Relaxed structures: Pm-3m LaMg(110) on Pm-3m LuPd(110)

3 cells of LaMg(110) on 4 of LuPd(110), with [1-11] along [001]; the film is strained by −1.1% and −1.1% in the plane and +0.8% along its normal. The learned potential PET-MAD placed the film on the substrate, for up to three pairs of terminations. DFT then relaxed up to 6 Å on each side of the interface, with the rest of the substrate held and the rest of the film rigid, and the same atoms of each slab alone.

The interface (15 La, 20 Lu, 15 Mg and 20 Pd atoms), relaxed in r2SCAN+rVV10:
70
Lattice="6.791 0 0 0 9.6039 0 0 0 38.4" pbc="T T F"
Lu 3.393 4.789 7.509
Lu 6.789 4.789 7.509
Lu 3.393 9.591 7.509
Lu 6.789 9.591 7.509
Pd 1.697 2.385 7.772
Pd 5.092 2.385 7.772
Pd 1.697 7.187 7.772
Pd 5.092 7.187 7.772
Pd 1.698 4.794 9.847
Pd 5.093 4.794 9.847
Pd 1.698 9.596 9.847
Pd 5.093 9.596 9.847
Lu 3.394 2.394 9.991
Lu 6.79 2.394 9.991
Lu 3.394 7.196 9.991
Lu 6.79 7.196 9.991
Lu 0 0 12.343
Lu 3.396 0 12.343
Pd 1.698 2.401 12.343
Pd 5.093 2.401 12.343
Lu 0 4.802 12.343
Lu 3.396 4.802 12.343
Pd 1.698 7.203 12.343
Pd 5.093 7.203 12.343
Lu 3.396 2.41 14.729
Lu 6.782 2.406 14.731
Lu 3.398 7.164 14.697
Lu 6.764 7.177 14.715
Pd 1.654 9.584 14.7
Pd 5.076 9.578 14.748
Pd 1.687 4.783 14.756
Pd 5.119 4.788 14.795
Pd 1.628 7.203 16.922
Pd 1.733 2.344 17.044
Lu 3.307 9.529 16.993
Lu 6.665 0.029 17.066
Pd 5.099 2.493 17.08
Lu 3.424 4.848 17.131
Pd 5.136 7.165 17.068
Lu 0.064 4.77 17.157
Mg 0.166 2.112 19.452
Mg 4.71 8.293 19.624
La 3.55 1.965 19.699
La 1.321 8.111 19.764
Mg 1.921 4.873 20.015
La 5.304 5.101 20.168
La 5.573 0.406 22.505
Mg 2.155 0.433 22.603
Mg 6.703 6.827 22.642
La 0.671 3.515 22.703
Mg 4.013 3.475 22.738
La 3.28 6.787 22.653
La 3.237 1.905 25.466
Mg 6.633 1.905 25.466
Mg 2.105 5.106 25.466
La 5.501 5.106 25.466
La 0.973 8.308 25.466
Mg 4.369 8.308 25.466
Mg 2.112 0.302 28.293
La 5.505 0.3 28.265
La 0.978 3.501 28.265
Mg 4.376 3.503 28.293
La 3.241 6.703 28.265
Mg 6.639 6.704 28.293
La 3.247 1.895 31.005
Mg 6.646 1.897 30.985
Mg 2.119 5.099 30.985
La 5.511 5.096 31.005
La 0.984 8.297 31.005
Mg 4.382 8.3 30.985

The strained slab of Pm-3m LaMg(110) alone (15 La and 15 Mg atoms), relaxed in r2SCAN+rVV10:
30
Lattice="6.791 0 0 0 9.6039 0 0 0 25.6" pbc="T T F"
La 3.145 1.877 7.264
Mg 6.542 1.88 7.258
Mg 1.982 5.064 7.254
La 5.378 5.074 7.264
La 0.883 8.279 7.264
Mg 4.28 8.284 7.254
Mg 1.982 0.297 9.978
La 5.379 0.292 10.024
La 0.844 3.494 10.031
Mg 4.238 3.493 9.982
La 3.107 6.695 10.017
Mg 6.501 6.694 9.973
La 3.108 1.895 12.803
Mg 6.503 1.895 12.803
Mg 1.976 5.096 12.803
La 5.372 5.096 12.803
La 0.844 8.298 12.803
Mg 4.24 8.298 12.803
Mg 1.983 0.291 15.631
La 5.376 0.29 15.603
La 0.849 3.491 15.603
Mg 4.247 3.493 15.631
La 3.112 6.692 15.603
Mg 6.51 6.694 15.631
La 3.118 1.885 18.343
Mg 6.517 1.887 18.323
Mg 1.99 5.089 18.323
La 5.382 5.086 18.343
La 0.855 8.287 18.343
Mg 4.253 8.29 18.323
